Relaxed surfaces of MnGa3Nb11MoO36 (P1)

Miller indices refer to the conventional cell with roughly a = 8.5 Å, b = 9.8 Å, c = 7.4 Å, alpha = 88.2°, beta = 85.3°, gamma = 89.7°. A slab's termination, or an adsorbate's site, needn't be the most stable one. Unless it was free, the lattice is the bulk crystal's, which may come from another functional.

A (001) slab (6 Ga, 2 Mn, 2 Mo, 22 Nb and 72 O atoms, net moment 10 μB), relaxed in r2SCAN with the first 44 atoms held:
104
Lattice="8.4863 0 0 0.0718 9.819 0 0 0 29.766" pbc="T T F"
O 4.206 1.943 12.406
O 7.082 6.223 12.363
O 4.256 6.882 12.384
O 7.027 1.292 12.49
O 1.254 6.545 12.547
O 1.212 1.644 12.631
Nb 5.366 5.257 12.647
Nb 5.291 0.316 12.773
Nb 2.797 2.926 13.018
Nb 2.794 7.74 13.084
Nb 7.886 2.767 13.268
Nb 7.952 7.649 13.258
O 0.949 4.19 13.435
O 3.699 4.496 13.448
O 0.963 8.972 13.356
O 6.44 3.854 13.549
O 3.645 9.351 13.514
O 6.472 8.675 13.569
Mn 1.325 0.627 14.83
O 5.463 1.163 14.767
O 2.679 2.251 14.83
Ga 1.271 5.47 14.844
O 5.541 6.116 14.783
O 2.633 6.838 14.818
O 8.399 6.813 14.938
O 8.324 2.165 14.999
O 4.497 4.024 16.133
O 4.453 8.844 16.142
O 1.474 8.863 16.138
O 7.337 9.352 16.146
O 1.406 4.157 16.173
O 7.183 4.461 16.175
Nb 5.604 0.552 16.437
Mo 5.749 5.54 16.395
Nb 3.09 3.037 16.702
Nb 3.065 7.844 16.819
Nb 8.3 2.95 16.969
Nb 8.351 7.984 16.95
O 6.774 6.914 17.144
O 3.982 1.505 17.183
O 6.765 2.018 17.219
O 4.105 6.345 17.159
O 1.23 1.652 17.359
O 1.306 6.587 17.362
O 5.006 0.958 7.196
O 5.158 5.792 7.221
O 0.861 3.201 8.505
O 0.91 8.178 8.526
O 3.833 3.8 8.597
O 3.755 8.636 8.575
O 6.617 3.997 8.669
O 6.706 8.904 8.66
Nb 5.038 0.282 8.75
Mo 5.235 5.189 8.772
Nb 2.503 2.849 9.409
O 3.396 1.278 9.54
O 3.608 6.155 9.526
Nb 2.512 7.64 9.466
Nb 7.819 7.719 9.542
O 6.364 1.575 9.604
Nb 7.806 2.668 9.624
O 6.411 6.448 9.565
O 0.764 6.223 9.988
O 0.632 1.308 10.112
O 2.274 3.756 11.116
O 5.192 4.568 11.051
O 2.342 8.622 11.13
O 5.207 9.509 11.145
O 8.072 8.576 11.233
O 8.034 3.667 11.263
Ga 0.849 5.087 11.429
Ga 0.867 0.127 11.52
O 5.777 4.649 18.405
O 2.86 3.891 18.5
O 5.817 9.507 18.47
O 0.135 3.925 18.642
Ga 1.525 5.213 18.591
O 2.898 8.804 18.554
Ga 1.503 0.377 18.746
O 0.182 8.866 18.661
O 7.458 6.544 19.774
O 7.452 1.552 19.877
O 4.762 1.98 19.863
O 1.776 6.531 19.925
O 4.792 6.937 19.851
Nb 5.888 0.44 20.047
O 1.735 1.725 20.026
Nb 5.931 5.341 20.002
Nb 3.38 3.013 20.616
Nb 3.414 7.956 20.563
Nb 8.437 7.862 20.709
Nb 8.447 2.897 20.795
O 1.6 8.989 20.939
O 4.384 4.556 20.971
O 1.602 4.117 21.131
O 7.11 4.162 21.093
O 4.401 9.438 21.068
O 7.101 9.031 21.179
Ga 1.782 5.825 21.703
Mn 1.825 0.815 22.042
O 3.167 6.953 22.123
O 3.265 2.17 22.2
O 0.294 6.803 22.197
O 0.2 1.987 22.321

A (1-10) slab (6 Ga, 2 Mn, 2 Mo, 22 Nb and 72 O atoms, net moment 10 μB), relaxed in r2SCAN with the first 44 atoms held:
104
Lattice="7.4049 0 0 -1.0022 12.9865 0 0 0 27.1634" pbc="T T F"
O 5.12 12.03 11.211
O 4.877 2.644 11.292
O 6.572 9.663 11.513
Nb 1.915 0.811 11.629
Nb 5.574 0.78 11.645
O 1.743 8.358 11.832
Ga -0.273 3.619 11.916
O 3.361 5.809 11.922
O 7.261 1.698 12.045
Ga 3.667 3.91 12.029
Nb 0.824 10.16 11.952
Nb 4.546 10.261 12.021
O 0.383 12.086 12.045
Nb 5.326 6.757 12.346
Nb 1.647 6.634 12.386
O 2.874 10.73 12.414
O 5.663 4.686 12.572
O 4.436 8.37 12.699
O 1.022 4.624 12.825
O -0.337 7.058 13
O 4.969 0.418 13.339
O 2.292 1.288 13.381
O 5.384 10.698 13.782
O 0.637 9.821 13.883
O 3.428 3.997 13.953
O 2.111 6.717 14.289
O 5.909 2.662 14.442
O 4.804 6.373 14.474
O 0.035 0.341 14.711
Nb 1.651 4.409 14.808
Nb 5.359 4.401 14.811
O 1.51 12.103 15.019
O -0.271 5.126 15.09
Mn -0.432 7.234 15.137
O 3.19 9.517 15.095
Mo 1.64 0.764 15.18
Nb 5.271 0.939 15.23
O 1.23 2.703 15.242
Ga 3.59 7.614 15.246
Nb 1.478 10.252 15.513
O 3.634 1.464 15.621
Nb 5.162 10.482 15.583
O 5.423 8.515 15.838
O 4.156 12.055 15.901
O 5.839 3.072 7.357
O 2.935 9.846 7.571
O 0.833 1.912 7.726
O 5.198 8.234 7.812
O -0.701 10.571 8.004
O 6.743 5.983 8.191
O 4.471 11.996 8.19
O 1.646 12.18 8.176
Nb 4.676 10.068 8.315
Nb 1.191 10.379 8.309
O 1.697 4.668 8.356
O 0.876 8.118 8.388
Mn 7.294 0.162 8.459
O 3.488 2.097 8.669
O 3.005 6.837 8.706
Mo 0.97 6.381 8.789
Nb 4.796 6.629 8.79
Ga 4.048 0.23 8.92
Nb 1.683 2.808 9.004
Nb 5.462 3.072 9.021
O 4.547 4.762 9.212
O 5.737 1.097 9.495
O 1.129 0.951 9.905
O -0.229 3.531 10.004
O 4.319 9.745 10.083
O 1.45 10.314 10.089
O 5.467 7.037 10.522
O 0.821 6.215 10.559
O 3.631 0.271 10.845
O 2.261 2.947 11.119
O 0.96 8.431 16.258
O -0.507 10.848 16.305
O 4.895 4.329 16.632
O 1.996 5.071 16.553
O 1.494 0.672 17
O 5.857 1.289 17.184
O 6.138 6.52 17.156
O 3.396 7.671 17.166
O 1.885 10.528 17.453
O 4.926 10.089 17.877
Nb 5.315 7.919 17.965
Nb 1.656 8.312 18.137
Ga -0.624 10.698 18.185
O 1.341 2.892 18.39
Nb 1.577 4.732 18.375
Nb 5.26 4.861 18.502
O -0.329 8.898 18.569
Ga 3.321 10.785 18.611
Nb 1.422 0.964 18.899
Nb 5.35 1.211 18.943
O 1.301 6.699 18.85
O 7.017 4.772 18.986
O 3.228 4.863 19.073
O 0.02 12.075 19.091
O 5.002 3.104 19.157
O 3.989 12.34 19.164
O 4.96 6.727 19.324
O 2.717 9.201 19.408
O 3.117 1.11 19.482
O 7.02 1.277 19.766

A (110) slab (6 Ga, 2 Mn, 2 Mo, 22 Nb and 72 O atoms, net moment 10 μB), relaxed in r2SCAN with the first 43 atoms held:
104
Lattice="7.4049 0 0 0.3786 12.9256 0 0 0 27.2981" pbc="T T F"
O 3.157 6.447 11.377
O 4.566 8.788 11.552
Nb 2.654 4.718 11.735
Nb 6.361 4.719 11.743
Ga 4.669 1.896 11.818
O 7.076 10.136 11.785
O 1.133 12.762 11.923
O 4.431 3.811 12.016
Nb 2.517 8.246 12.048
Nb 6.238 8.329 11.958
Ga 0.73 1.741 12.089
O 5.835 6.399 12.222
Nb 6.855 11.885 12.265
O 0.86 7.738 12.474
Nb 3.171 11.782 12.482
O 3.276 0.841 12.633
O 2.33 10.106 12.668
O 5.879 0.98 12.962
O 4.883 11.26 13.148
O 6.911 4.098 13.409
O 2.232 4.896 13.486
O 3.435 7.861 13.812
O 6.129 8.721 13.928
O 0.858 1.585 14.008
O 7.116 11.847 14.248
O 2.52 12.18 14.336
O 3.294 2.846 14.611
Nb 2.917 1.042 14.824
O 4.636 5.087 14.767
Nb 6.576 1.054 14.857
O 7.215 6.36 15.058
Ga 5.283 11.128 15.052
O 4.597 0.126 15.225
Nb 6.273 4.623 15.229
O 1.356 8.825 15.27
Mo 2.642 4.548 15.395
Mn 1.26 10.965 15.411
O 5.972 2.675 15.465
Nb 7.019 8.134 15.471
Nb 3.34 8.155 15.599
O 1.037 4.022 15.744
O 2.506 6.304 15.799
O 3.804 10.049 15.798
O 3.012 2.424 7.348
O 7.612 8.57 7.49
O 5.393 3.533 7.716
O 2.11 10.682 7.824
O 3.94 8.656 7.863
O 5.461 6.564 7.971
O 1.978 6.695 8.183
O 6.276 0.787 8.318
Nb 5.976 8.373 8.316
Nb 2.162 8.497 8.301
O 4.043 12.474 8.377
O 5.825 10.384 8.505
Ga 4.647 5.062 8.562
O 0.669 3.248 8.722
Nb 2.633 2.44 8.999
Nb 6.304 2.586 8.982
Mn 1.015 5.242 9.018
Nb 5.692 12.165 8.978
O 1.547 0.783 9.095
Mo 2.088 11.887 9.106
O 3.069 4.455 9.386
O 0.442 11.642 9.617
O 4.371 1.977 9.917
O 5.903 4.566 9.862
O 6.613 8.033 10.024
O 2.137 8.751 10.144
O 3.09 11.465 10.577
O 5.602 12.428 10.893
O 6.664 2.462 11.092
O 0.755 5.114 11.084
O 2.026 2.794 11.321
O 5.014 7.556 16.249
O 6.524 10.265 16.232
O 7.346 0.325 16.462
O 2.527 1.242 16.658
O 3.507 4.072 17.02
O 6.422 4.817 17.215
O 7.111 7.984 17.455
O 1.435 10.658 17.491
O 2.674 8.257 17.784
Ga 5.308 7.546 18.122
O 5.293 1.115 18.197
O 4.096 11.955 18.158
Nb 7.066 0.813 18.29
Nb 7.019 10.275 18.284
Nb 3.166 0.858 18.405
Nb 3.234 10.234 18.373
O 5.148 9.362 18.534
O 0.205 2.605 18.564
Ga 1.138 7.706 18.679
O 4.327 6.197 18.793
Nb 3.693 4.382 18.879
Nb 7.177 4.5 18.897
O 1.529 0.395 19.102
O 6.939 11.939 19.05
O 3.499 2.457 19.34
O 1.965 4.621 19.318
O 7.556 6.324 19.342
O 0.414 9.213 19.537
O 5.642 4.163 19.8
O 2.87 10.215 20.027
